Relaxed point defects in GeF4 (Cmce)

Each is one defect in a periodic cell, named by the atoms that it adds and removes. Nearby atoms may have rearranged, and its site needn't be the most stable one. Unless it was free, the lattice is the bulk crystal's, which may come from another functional.

F in place of one Ge atom (F65Ge15, charge -2, atomic moments summing to 0.9 μB), loosely relaxed in r2SCAN+rVV10:
80
Lattice="5.3408 0 9.1878 -5.3408 0 9.1878 5.3408 -9.3953 0" pbc="T T T"
F 1.81 -3.854 1.313
F 2.584 -7.937 3.336
F 1.391 -5.407 3.424
F 4.014 -5.443 3.42
F -0.005 -3.235 3.389
F -1.341 -0.701 3.492
F 1.315 -0.721 3.5
F 5.325 -7.928 3.794
F 2.75 -3.225 3.776
Ge 2.598 -4.78 4.515
Ge -0.003 -0.033 4.641
F 2.698 -6.171 5.541
F -0.047 -1.525 5.505
F 4.019 -4.074 5.721
F 1.326 -3.997 5.724
F 3.982 -8.763 5.784
F 6.64 -8.762 5.8
F 2.533 -1.525 5.918
F 5.328 -6.265 6.099
Ge -0.007 -4.687 6.802
Ge 5.338 -4.714 6.841
Ge -2.697 -0.106 6.928
Ge 2.688 -0.141 6.945
F 7.983 -7.988 7.737
F 2.691 -7.965 7.75
F -0.007 -3.258 7.764
F 5.352 -3.262 7.766
F -1.311 -5.446 7.972
F 1.338 -5.396 7.955
F 3.853 -0.89 8.015
F -3.896 -0.818 8.03
F 3.997 -5.356 8.07
F 6.686 -5.373 8.053
F -1.304 -0.718 8.062
F 1.261 -0.726 8.072
F -2.616 -3.27 8.215
F 2.627 -3.24 8.236
F 5.323 -7.911 8.349
F 0.414 -7.431 8.44
Ge -2.603 -4.729 9.134
Ge 5.33 -9.393 9.236
Ge 2.61 -4.696 9.152
F 2.635 -6.192 9.999
F 8.025 -6.209 10.003
F 5.348 -2.25 10.14
F -0.011 -1.479 10.115
F -1.21 -4.08 10.214
F 1.202 -4.067 10.22
F 5.334 -5.391 10.339
F 1.369 -8.736 10.416
F 4.013 -8.687 10.364
F 6.62 -8.673 10.388
F 9.261 -8.594 10.469
F 3.531 -3.837 10.526
F -0.008 -6.272 10.637
F -2.618 -1.502 10.692
F 2.631 -1.449 10.658
Ge 5.347 -3.77 10.947
Ge 2.598 -9.362 11.474
Ge 8.048 -9.331 11.489
Ge -0.006 -4.773 11.479
F 0 -3.272 12.314
F 2.709 -7.954 12.482
F 1.317 -5.446 12.603
F 3.941 -5.423 12.621
F -1.335 -0.695 12.63
F 1.323 -0.698 12.641
F 5.336 -7.929 12.969
F 2.592 -3.228 12.972
Ge 2.73 -4.79 13.702
Ge -0.019 -0.058 13.775
F -0.01 -1.549 14.638
F 2.619 -6.174 14.734
F 1.306 -4.076 14.899
F 3.989 -4.006 14.928
F 3.998 -8.796 14.95
F 6.664 -8.786 14.961
F 5.341 -6.19 15.151
F 2.72 -1.554 15.164
F 5.065 -8.647 17.514

F in place of one Ge atom (F65Ge15, charge -4, atomic moments summing to 0.9 μB), loosely relaxed in r2SCAN+rVV10:
80
Lattice="5.3408 0 9.1878 -5.3408 0 9.1878 5.3408 -9.3953 0" pbc="T T T"
F 1.836 -3.907 1.418
F 2.611 -7.937 3.304
F 1.368 -5.363 3.402
F 3.983 -5.359 3.438
F -0.01 -3.224 3.483
F -1.296 -0.681 3.51
F 1.324 -0.677 3.492
F 5.324 -7.904 3.794
F 2.704 -3.184 3.88
Ge 2.515 -4.757 4.586
Ge 5.374 -9.376 4.704
F 2.75 -6.256 5.42
F 0.025 -1.513 5.509
F 3.993 -8.739 5.785
F 6.664 -8.738 5.793
F 1.272 -4.158 5.774
F 3.969 -4.078 5.78
F 2.754 -1.416 6.114
F 5.341 -6.187 6.176
Ge 5.351 -4.611 6.873
Ge -2.758 -0.101 6.949
Ge 0.024 -5.317 7.024
Ge 2.965 -0.013 7.094
F 5.334 -3.069 7.637
F 2.669 -7.942 7.706
F 7.892 -7.877 7.748
F 1.872 -5.432 7.701
F 0.014 -3.83 7.919
F -1.247 -0.692 8.003
F 0.033 -6.719 8.085
F -3.833 -0.847 8.07
F 1.316 -0.643 8.061
F 4.174 -5.223 8.227
F 6.541 -5.221 8.209
F 5.321 -7.853 8.398
F -2.63 -3.164 8.355
F 2.621 -3.177 8.365
F 3.691 -1.048 8.446
Ge 5.353 -9.387 9.194
Ge -2.62 -4.691 9.158
Ge 2.653 -4.706 9.173
F 2.666 -6.207 10.019
F 8.036 -6.195 10.006
F -0.007 -1.498 10.045
F -1.176 -4.125 10.2
F 1.218 -4.133 10.227
F 5.375 -2.398 10.208
F 1.322 -8.73 10.344
F 4.005 -8.719 10.315
F 6.636 -8.715 10.385
F 9.275 -8.696 10.394
F 5.357 -5.499 10.471
F 3.556 -3.892 10.585
F 0.002 -6.31 10.72
F -2.635 -1.511 10.703
F 2.607 -1.516 10.775
Ge 5.366 -3.887 11.097
Ge 2.539 -9.334 11.404
Ge 8.11 -9.343 11.492
Ge 0.005 -4.79 11.518
F -0.01 -3.236 12.269
F 2.71 -7.923 12.392
F 3.957 -5.39 12.578
F -1.328 -0.666 12.576
F 1.325 -5.377 12.651
F 1.334 -0.679 12.66
F 5.359 -7.909 12.813
F 2.613 -3.217 13.014
Ge 5.308 -9.382 13.708
Ge 2.836 -4.76 13.771
F 2.579 -6.248 14.617
F -0.057 -1.457 14.624
F 3.907 -8.665 14.753
F 5.328 -6.295 14.795
F 6.61 -8.739 14.933
F 4.068 -4.144 14.947
F 1.373 -4.063 14.963
F 2.726 -1.472 15.084
F 4.738 -9.005 16.92
F 3.518 -5.434 16.891

Ge in place of one F atom (F63Ge17, charge +1), loosely relaxed in r2SCAN+rVV10:
80
Lattice="5.3408 0 9.1878 -5.3408 0 9.1878 5.3408 -9.3953 0" pbc="T T T"
F 3 -7.996 3.234
F 4.028 -5.206 3.349
F 1.357 -5.361 3.384
F 1.446 -0.977 3.372
Ge 5.453 -7.338 3.636
F 2.661 -3.154 3.706
Ge 2.638 -4.638 4.556
Ge -0.023 -0.271 4.609
F 2.737 -6.173 5.332
F -0.011 -1.695 5.553
F 1.344 -4.028 5.738
F 4.019 -4.012 5.703
F 3.963 -8.73 5.896
F 6.708 -8.716 5.901
F 5.347 -6.188 5.868
F -2.674 -1.488 6.102
F 2.653 -1.485 6.1
Ge 5.343 -4.715 6.827
Ge 0.008 -4.74 6.893
Ge -2.666 -0.01 6.989
Ge 2.65 -0.008 6.988
F 0.007 -3.277 7.788
F 5.346 -3.279 7.765
F 2.603 -7.961 7.93
F 8.069 -7.963 7.937
F 4.021 -5.469 7.942
F 6.667 -5.472 7.939
F 1.347 -5.451 8.008
F -1.342 -5.447 8.003
F -4.014 -0.777 8.084
F 3.998 -0.778 8.082
F -2.697 -3.279 8.178
F 2.706 -3.283 8.181
F -1.322 -0.675 8.162
F 1.306 -0.673 8.162
F -0.001 -7.994 8.359
F 5.327 -7.856 8.451
Ge 2.711 -4.727 9.1
Ge 5.33 -0.106 9.189
Ge 5.334 -9.347 9.293
F 2.659 -6.151 10.06
F 8.028 -6.147 10.055
F 5.334 -1.569 10.095
F 6.668 -4.011 10.246
F -1.343 -3.918 10.208
F 1.346 -3.915 10.208
F -0.009 -1.397 10.216
F 4.02 -4.013 10.25
F 1.285 -8.791 10.395
F 9.393 -8.782 10.396
F 3.958 -8.645 10.48
F 6.693 -8.635 10.472
F -2.578 -1.507 10.478
F 2.565 -1.48 10.498
F 5.341 -6.182 10.576
F 0.011 -6.046 10.626
Ge -0.001 -4.445 11.334
Ge 5.347 -4.689 11.416
Ge -2.686 -0.123 11.499
Ge 2.667 -0.088 11.51
F 5.348 -3.23 12.316
F 0.001 -3.017 12.272
F 2.297 -8.01 12.42
F 1.341 -5.184 12.525
F 3.996 -5.351 12.578
F 3.881 -0.957 12.571
F -1.364 -0.604 12.692
F 1.335 -0.603 12.69
F 2.691 -3.135 12.902
F 5.324 -7.862 12.986
Ge 2.717 -4.62 13.748
Ge 5.335 -9.332 13.882
F 2.601 -6.169 14.498
F -0.01 -1.467 14.654
F 1.33 -4.008 14.891
F 4.003 -4.023 14.935
F 4.005 -8.69 15.024
F 6.662 -8.689 15.023
F 5.339 -6.185 15.152
Ge 2.635 -4.727 18.281

Ge in place of one F atom (F63Ge17, charge +3), loosely relaxed in r2SCAN+rVV10:
80
Lattice="5.3408 0 9.1878 -5.3408 0 9.1878 5.3408 -9.3953 0" pbc="T T T"
F 2.971 -7.874 3.149
F 1.309 -5.33 3.446
F 4.049 -5.225 3.467
F -1.198 -0.677 3.455
F 1.242 -0.699 3.45
Ge 5.221 -6.88 3.78
F 2.618 -3.154 3.778
Ge 2.539 -4.62 4.654
Ge 0.031 -0.55 4.766
F 2.745 -6.2 5.322
F 4.163 -8.858 5.623
F 6.573 -8.858 5.623
F 0.019 -1.955 5.683
F 5.308 -6.143 5.815
F 3.978 -4 5.751
F 1.31 -4.076 5.87
F -2.595 -1.486 5.964
F 2.642 -1.486 5.966
Ge 5.316 -4.668 6.861
Ge -2.68 -0.053 6.905
Ge 2.723 -0.052 6.906
Ge -0.037 -4.839 7.011
F 2.777 -7.923 7.668
F 7.948 -7.923 7.672
F 5.31 -3.251 7.82
F 4.019 -5.492 7.94
F 6.608 -5.485 7.948
F -0.035 -3.374 7.902
F -3.963 -0.76 8.029
F 4.004 -0.758 8.036
F -1.304 -0.7 8.032
F 1.342 -0.702 8.027
F -1.399 -5.528 8.084
F 1.328 -5.527 8.091
F 0.019 -8.003 8.247
F -2.718 -3.308 8.211
F 2.661 -3.319 8.199
F 5.365 -7.893 8.303
Ge 2.733 -4.766 9.112
Ge 7.897 -4.755 9.123
Ge 5.362 -9.368 9.169
F 2.655 -6.167 10.1
F 7.973 -6.159 10.106
F 5.362 -1.52 10.057
F 0.026 -1.406 10.11
F 1.336 -8.714 10.302
F 9.395 -8.712 10.311
F 4.008 -8.638 10.335
F 6.728 -8.64 10.335
F 3.996 -4.004 10.267
F 6.639 -3.998 10.286
F -1.385 -3.946 10.25
F 1.351 -3.943 10.253
F 5.319 -6.169 10.614
F -2.671 -1.473 10.661
F 2.725 -1.481 10.663
F -0.045 -6.101 10.879
Ge -0.013 -4.362 11.321
Ge 8.024 -9.351 11.433
Ge 2.708 -9.345 11.436
Ge 5.309 -4.671 11.449
F 2.422 -7.891 12.346
F 5.303 -3.194 12.333
F -0.037 -2.978 12.304
F 3.962 -5.343 12.617
F -1.362 -0.559 12.641
F 1.423 -0.548 12.644
F 1.197 -5.231 12.662
F 5.368 -7.834 12.929
F 2.646 -3.174 12.947
Ge 5.361 -9.315 13.795
Ge 2.733 -4.636 13.832
F 2.547 -6.201 14.526
F 0.029 -1.438 14.593
F 3.999 -8.695 14.938
F 6.728 -8.692 14.937
F 1.312 -3.999 14.946
F 3.983 -4.073 15.031
F 5.312 -6.24 15.209
Ge 0.025 -0.066 18.346

Ge in place of one F atom (F63Ge17, charge +5), loosely relaxed in r2SCAN+rVV10:
80
Lattice="5.3408 0 9.1878 -5.3408 0 9.1878 5.3408 -9.3953 0" pbc="T T T"
F 2.928 -7.822 2.877
F -1.198 -0.595 3.206
F 1.41 -0.652 3.345
F 5.505 -7.847 3.443
F 4.056 -5.323 3.433
F 1.331 -5.429 3.524
F 2.662 -3.244 3.704
Ge -0.002 -0.074 4.47
Ge 2.602 -4.65 4.689
F -0.066 -1.504 5.385
F 4.014 -8.64 5.488
F 6.576 -8.581 5.529
F 2.703 -6.165 5.475
F 2.542 -1.372 5.672
F 3.961 -3.947 5.804
F 1.333 -3.968 5.86
F 5.242 -6.149 6.013
F -0.008 -6.122 6.094
Ge 7.898 -9.357 6.637
Ge 2.741 -9.239 6.761
Ge 5.287 -4.684 6.9
Ge 0.008 -4.678 7.019
F 8.107 -8.019 7.678
F 2.644 -7.839 7.72
F 3.829 -1.021 7.722
F 1.247 -0.667 7.792
F 0.024 -3.24 7.942
F 5.28 -3.239 7.858
F 6.576 -5.462 8.028
F -1.39 -0.624 7.96
F -1.365 -5.404 8.078
F -4.368 -0.332 8.116
F 1.345 -5.438 8.199
F 3.921 -5.397 8.159
F 5.295 -7.866 8.262
F -2.761 -3.268 8.306
F 2.603 -3.124 8.385
Ge 5.361 -9.39 9.029
Ge 7.878 -4.763 9.139
Ge 4.928 -0.794 9.054
Ge 2.649 -4.619 9.203
F 9.625 -8.776 9.886
F 0.058 -1.423 9.982
F 8.033 -6.191 10.073
F 6.721 -8.668 10.18
F 5.428 -1.902 10.209
F 3.988 -8.743 10.318
F 2.497 -6.262 10.266
F -1.385 -3.949 10.299
F 2.895 -1.324 10.345
F 1.234 -4.06 10.386
F 6.606 -4.114 10.361
F -2.722 -1.601 10.415
F 1.421 -8.583 10.457
F 3.831 -4.112 10.465
F -0.044 -6.224 10.637
F 5.205 -6.236 10.702
Ge 7.951 -9.332 11.351
Ge 1.342 -7.049 11.444
Ge -2.499 -0.243 11.398
Ge -0.198 -4.418 11.505
Ge 5.349 -4.777 11.59
F 2.717 -7.877 12.306
F 5.294 -3.265 12.397
F 1.27 -5.525 12.464
F 0.045 -3.048 12.464
F -1.301 -0.752 12.592
F 1.47 -0.652 12.558
F 5.374 -7.973 12.734
F 3.987 -5.387 12.785
F 2.572 -3.271 12.907
Ge 5.415 -9.33 13.774
Ge 2.796 -4.564 13.995
F 0.043 -1.424 14.6
F 2.559 -6.128 14.651
F 3.99 -8.66 14.793
F 6.71 -8.563 14.852
F 1.303 -3.973 14.979
F 4.033 -3.865 15.081
F 2.531 -1.389 15.273

Ge in place of one F atom (F63Ge17, charge -1), loosely relaxed in r2SCAN+rVV10:
80
Lattice="5.3408 0 9.1878 -5.3408 0 9.1878 5.3408 -9.3953 0" pbc="T T T"
F 2.828 -6.065 1.086
F 2.886 -7.989 3.211
F -0.001 -3.218 3.159
Ge 5.34 -7.368 3.274
F 4.045 -5.173 3.281
F 1.328 -5.367 3.427
F 1.478 -0.926 3.392
F 2.561 -3.178 3.5
Ge 2.657 -4.55 4.539
Ge 0 -0.125 4.673
F 5.341 -6.729 4.928
F 2.754 -6.097 5.314
F 3.887 -3.791 5.56
F 0 -1.586 5.602
F 1.293 -3.992 5.708
F 3.936 -8.678 5.987
F 6.744 -8.678 5.988
F -2.664 -1.479 6.088
F 2.663 -1.478 6.091
Ge 5.338 -4.925 6.807
Ge -0.001 -4.704 6.891
Ge -2.668 -0.032 7.021
Ge 2.666 -0.031 7.022
F 5.34 -3.462 7.838
F 0 -3.224 7.768
F 2.569 -8.04 8.041
F 8.115 -8.037 8.04
F -1.296 -5.413 8.044
F 1.293 -5.414 8.045
F -4.024 -0.845 8.082
F 4.021 -0.842 8.085
F 3.844 -5.652 8.192
F 6.833 -5.649 8.191
F -2.695 -3.298 8.223
F 2.694 -3.301 8.223
F -1.317 -0.725 8.175
F 1.316 -0.724 8.176
F 0.002 -8.054 8.352
F 5.34 -7.909 8.408
Ge 2.689 -4.742 9.171
Ge 7.989 -4.74 9.17
Ge 5.341 -0.156 9.203
Ge 5.34 -9.376 9.29
F 5.34 -1.59 10.147
F -1.352 -3.785 10.221
F 1.351 -3.785 10.223
F 0 -1.417 10.23
F 2.507 -6.066 10.275
F 4.015 -4.011 10.314
F 6.666 -4.009 10.315
F 1.32 -8.82 10.362
F 9.362 -8.82 10.362
F -0.002 -5.861 10.432
F 4.004 -8.665 10.465
F 6.677 -8.662 10.464
F -2.559 -1.487 10.492
F 2.556 -1.485 10.493
F 5.34 -6.196 10.621
Ge -0.002 -4.354 11.321
Ge 5.34 -4.691 11.458
Ge -2.662 -0.111 11.52
Ge 2.659 -0.108 11.52
F -0.001 -2.949 12.299
F 2.451 -7.99 12.396
F 1.29 -5.174 12.47
F 4.009 -5.368 12.614
F 3.862 -0.923 12.579
F 2.778 -3.181 12.688
F -1.319 -0.621 12.709
F 1.317 -0.619 12.709
F 5.339 -7.863 13.016
Ge 2.68 -4.553 13.728
Ge 5.34 -9.332 13.91
F 2.586 -6.099 14.502
F 1.451 -3.794 14.749
F -0.001 -1.445 14.72
F 4.045 -3.993 14.895
F 4.011 -8.684 15.056
F 6.669 -8.683 15.056
F 5.34 -6.179 15.189

Ge in place of one F atom (F63Ge17, charge -3), relaxed in r2SCAN+rVV10:
80
Lattice="5.3408 0 9.1878 -5.3408 0 9.1878 5.3408 -9.3953 0" pbc="T T T"
Ge 2.658 -4.634 0.045
Ge 4.983 -7.269 2.645
F 3.214 -7.563 3.042
F 1.509 -0.984 3.175
F 1.301 -5.411 3.462
F 3.95 -5.281 3.579
F 2.535 -3.201 3.787
Ge -0.083 -0.166 4.43
Ge 2.635 -4.688 4.643
F 2.577 -6.133 5.586
F 0.035 -1.527 5.561
F 3.833 -8.641 5.789
F 6.806 -8.506 5.834
F 1.285 -3.964 5.761
F 3.991 -4.005 5.794
F 5.283 -6.179 6.025
F 0.003 -6.13 6.031
F 2.634 -1.383 6.001
F -2.622 -1.532 6.118
Ge 7.999 -9.286 6.876
Ge -0.029 -4.651 6.913
Ge 5.322 -4.719 6.933
Ge -2.638 -0.004 6.932
F -0.068 -3.155 7.756
F 5.345 -3.247 7.82
F 2.599 -7.982 7.929
F 8.174 -7.912 7.917
F 5.149 -7.855 8.018
F 1.324 -5.326 8.003
F 2.832 -3.243 7.967
F -3.955 -0.819 8.022
F 3.996 -0.731 8.018
F 1.317 -0.601 8
F 4.001 -5.414 8.101
F 6.627 -5.404 8.083
F -1.354 -5.33 8.06
F -1.3 -0.688 8.095
F 0.082 -8.056 8.191
F -2.782 -3.235 8.233
Ge 5.364 -9.181 9.115
Ge 2.659 -4.514 9.123
F 1.367 -3.564 9.896
F 6.575 -8.281 9.997
F 5.497 -1.618 9.973
F 7.861 -6.11 10.091
F 2.496 -5.927 10.121
F 0.151 -1.215 10.122
F 1.44 -8.812 10.234
F -0.366 -6.339 10.236
F 2.898 -1.68 10.229
F 9.61 -8.813 10.342
F 4 -8.6 10.314
F 4.018 -3.974 10.327
F -1.463 -3.885 10.305
F 6.595 -3.986 10.38
F -2.392 -1.494 10.401
F 5.224 -6.181 10.621
Ge 2.461 -0.396 11.422
Ge -2.589 -0.113 11.422
Ge 5.3 -4.724 11.519
Ge 0.24 -4.242 11.576
F 2.627 -8.024 12.318
F 5.248 -3.285 12.446
F -0.269 -2.855 12.548
F 3.891 -1.132 12.611
F 4.053 -5.501 12.743
F -1.311 -0.684 12.674
F 5.529 -8.106 12.929
F 2.528 -3.502 12.851
F 1.473 -5.807 13.06
F 1.303 -1.089 13.171
Ge 2.69 -4.881 13.915
Ge 0.015 -0.137 13.916
F 4.037 -8.628 14.922
F 4.006 -3.96 14.904
F 1.339 -4.049 15.002
F -0.217 -1.462 15.013
F 6.622 -8.74 15.079
F 2.851 -6.152 15.076
Ge 0.038 -0.129 18.295

Ge in place of one F atom (F63Ge17, charge +2, atomic moments summing to 0.8 μB), loosely relaxed in r2SCAN+rVV10:
80
Lattice="5.3408 0 9.1878 -5.3408 0 9.1878 5.3408 -9.3953 0" pbc="T T T"
F 2.996 -7.935 3.201
F 1.36 -5.36 3.391
F 4.079 -5.255 3.408
F -1.369 -0.836 3.43
F 1.346 -0.82 3.423
Ge 5.501 -7.114 3.629
F 2.678 -3.178 3.699
Ge 2.607 -4.639 4.587
Ge -0.031 -0.285 4.68
F 2.734 -6.181 5.34
F -0.008 -1.726 5.584
F 4.018 -4.012 5.703
F 4.009 -8.77 5.812
F 6.652 -8.767 5.802
F 5.354 -6.181 5.806
F 1.34 -4.021 5.768
F -2.66 -1.493 6.064
F 2.635 -1.495 6.061
Ge 5.346 -4.713 6.81
Ge 0.018 -4.761 6.931
Ge -2.676 -0.029 6.966
Ge 2.65 -0.03 6.959
F 2.657 -7.945 7.84
F 8.001 -7.947 7.836
F 0.014 -3.3 7.826
F 5.35 -3.289 7.763
F 4.035 -5.49 7.918
F 6.658 -5.497 7.914
F -1.338 -5.477 8.022
F 1.356 -5.483 8.028
F -4.005 -0.769 8.071
F 3.979 -0.772 8.066
F -1.332 -0.684 8.136
F 1.302 -0.683 8.129
F -2.684 -3.303 8.191
F 2.694 -3.303 8.201
F -0.007 -7.997 8.332
F 5.322 -7.872 8.423
Ge 2.744 -4.762 9.091
Ge 7.947 -4.766 9.079
Ge 5.321 -0.101 9.175
Ge 5.33 -9.358 9.273
F 2.669 -6.177 10.06
F 8.028 -6.175 10.052
F 5.331 -1.558 10.082
F -1.336 -3.98 10.221
F 1.336 -3.987 10.23
F 6.671 -4.026 10.24
F -0.017 -1.401 10.206
F 4.019 -4.024 10.251
F 1.281 -8.764 10.37
F 9.376 -8.766 10.363
F 6.692 -8.642 10.441
F 3.951 -8.644 10.451
F 5.341 -6.187 10.582
F -2.636 -1.504 10.588
F 2.608 -1.489 10.6
F 0.023 -6.163 10.83
Ge -0.01 -4.431 11.345
Ge 5.351 -4.691 11.418
Ge -2.703 -0.046 11.493
Ge 2.67 -0.029 11.503
F 5.352 -3.223 12.306
F 0.01 -3.025 12.302
F 2.296 -7.907 12.372
F 4.001 -5.352 12.59
F 1.296 -5.252 12.6
F -1.413 -0.554 12.704
F 1.362 -0.568 12.698
F 2.678 -3.17 12.89
F 5.324 -7.844 12.98
Ge 2.769 -4.619 13.792
Ge 5.332 -9.315 13.869
F 2.617 -6.179 14.515
F -0.017 -1.457 14.627
F 1.345 -4.012 14.895
F 3.985 -8.69 15.008
F 6.673 -8.689 15.009
F 4.023 -4.008 14.969
F 5.342 -6.183 15.16

Ge in place of one F atom (F63Ge17, charge +4, atomic moments summing to 0.9 μB), loosely relaxed in r2SCAN+rVV10:
80
Lattice="5.3408 0 9.1878 -5.3408 0 9.1878 5.3408 -9.3953 0" pbc="T T T"
F 2.915 -7.815 2.9
F -1.254 -0.645 3.247
F 4.008 -5.263 3.434
F 1.39 -0.72 3.389
F 1.304 -5.415 3.493
F 5.433 -7.931 3.554
F 2.615 -3.211 3.713
Ge -0.009 -0.101 4.502
Ge 2.595 -4.652 4.65
F -0.078 -1.535 5.416
F 2.673 -6.159 5.46
F 3.996 -8.697 5.561
F 6.583 -8.622 5.593
F 2.571 -1.403 5.733
F 1.301 -3.976 5.813
F 3.939 -3.943 5.788
F 5.24 -6.143 6
Ge 7.912 -9.366 6.669
Ge 2.716 -9.276 6.807
Ge 5.271 -4.675 6.885
Ge -0.026 -4.675 6.961
F 8.146 -8.023 7.705
F 2.629 -7.856 7.745
F 5.284 -3.222 7.834
F 3.86 -0.994 7.769
F 1.269 -0.673 7.828
F -0.019 -3.222 7.868
F 6.579 -5.436 8.014
F -1.393 -0.641 8.005
F -1.378 -5.394 8.06
F 1.316 -5.397 8.134
F 3.923 -5.368 8.101
F -4.366 -0.343 8.111
F 5.317 -7.89 8.265
F -2.771 -3.252 8.291
F 2.608 -3.127 8.343
Ge 7.891 -4.743 9.133
Ge 4.943 -0.751 9.107
Ge 0.025 -0.007 9.063
Ge 2.634 -4.619 9.182
F 9.677 -8.722 9.949
F 0.128 -1.456 9.981
F 2.565 -6.205 10.127
F 8.011 -6.185 10.052
F 6.754 -8.679 10.194
F 5.494 -1.869 10.232
F 4.048 -8.802 10.336
F 6.601 -4.104 10.347
F -1.41 -3.922 10.294
F 2.974 -1.282 10.307
F 3.882 -4.06 10.4
F 1.263 -3.989 10.355
F 1.492 -8.729 10.463
F -2.63 -1.673 10.478
F -0.103 -6.07 10.625
F 5.211 -6.238 10.68
Ge 7.975 -9.334 11.382
Ge -2.493 -0.281 11.436
Ge 1.364 -7.051 11.458
Ge 5.315 -4.763 11.549
Ge -0.174 -4.405 11.487
F 2.795 -8.035 12.343
F 5.283 -3.266 12.389
F -0.002 -2.988 12.405
F 1.465 -0.67 12.544
F 1.225 -5.299 12.551
F -1.256 -0.797 12.612
F 3.918 -5.37 12.699
F 5.408 -7.98 12.762
F 2.605 -3.167 12.922
Ge 5.409 -9.36 13.774
Ge 2.702 -4.563 13.904
F 2.54 -6.122 14.608
F 0.058 -1.446 14.616
F 4 -8.682 14.81
F 6.711 -8.603 14.865
F 1.272 -3.951 14.955
F 3.98 -3.914 15.02
F 5.3 -6.138 15.251
F 2.522 -1.434 15.333

Ge in place of one F atom (F63Ge17, charge -2, atomic moments summing to 0.9 μB), loosely relaxed in r2SCAN+rVV10:
80
Lattice="5.3408 0 9.1878 -5.3408 0 9.1878 5.3408 -9.3953 0" pbc="T T T"
F 4.262 -8.778 1.278
Ge 4.814 -7.31 3.001
F 3.046 -7.531 3.142
F 1.407 -0.823 3.287
F 1.318 -5.412 3.425
F -1.342 -0.978 3.493
F 4.027 -5.316 3.581
F 2.552 -3.227 3.733
Ge -0.048 -0.154 4.505
Ge 2.648 -4.701 4.611
F 2.606 -6.16 5.534
F 0.085 -1.513 5.575
F 6.758 -8.628 5.72
F 1.29 -3.99 5.709
F 3.902 -8.717 5.764
F 4.008 -4.033 5.759
F 5.306 -6.213 6.013
F 2.656 -1.423 6.011
F -2.624 -1.539 6.14
Ge 7.994 -9.323 6.866
Ge -0.026 -4.682 6.866
Ge 5.343 -4.736 6.908
Ge -2.655 -0.012 6.94
F -0.073 -3.164 7.667
F 8.061 -7.883 7.812
F 5.383 -3.261 7.785
F 2.622 -7.949 7.865
F 1.345 -5.334 7.948
F 2.876 -3.243 7.921
F 5.155 -7.878 8.012
F 1.291 -0.62 7.976
F -1.308 -5.366 8.054
F 4.025 -5.43 8.067
F 6.661 -5.422 8.055
F -3.985 -0.748 8.056
F -1.335 -0.694 8.13
F 3.968 -0.664 8.074
F -2.751 -3.248 8.201
F 0.035 -7.974 8.294
Ge 5.35 -9.199 9.112
Ge 2.677 -4.518 9.07
Ge -2.661 -4.647 9.201
Ge 5.354 -0.064 9.179
F 1.374 -3.554 9.793
F 6.608 -8.327 9.977
F 5.481 -1.572 10.004
F 7.965 -6.137 10.054
F 2.502 -5.919 10.079
F 0.145 -1.213 10.146
F 1.428 -8.762 10.29
F 3.999 -8.602 10.332
F 4.042 -3.977 10.278
F 6.625 -4.006 10.345
F -1.432 -3.905 10.269
F 2.888 -1.671 10.289
F -2.468 -1.49 10.53
F 5.262 -6.19 10.587
F -0.214 -6.426 10.664
Ge 2.383 -0.352 11.399
Ge 5.31 -4.724 11.475
Ge -2.601 -0.049 11.462
Ge 0.286 -4.123 11.554
F 2.602 -7.956 12.341
F 5.249 -3.281 12.4
F -0.313 -2.809 12.589
F 4.041 -5.511 12.676
F -1.383 -0.66 12.737
F 2.524 -3.507 12.81
F 5.518 -8.135 12.919
F 1.406 -5.792 12.958
F 1.317 -1.088 13.173
Ge 2.672 -4.913 13.841
Ge 0.016 -0.151 13.927
F 4.027 -8.644 14.939
F 1.344 -4.088 14.948
F 3.991 -4.018 14.855
F 2.817 -6.219 14.961
F -0.192 -1.457 15.044
F 6.644 -8.733 15.064
F 5.345 -6.167 15.182
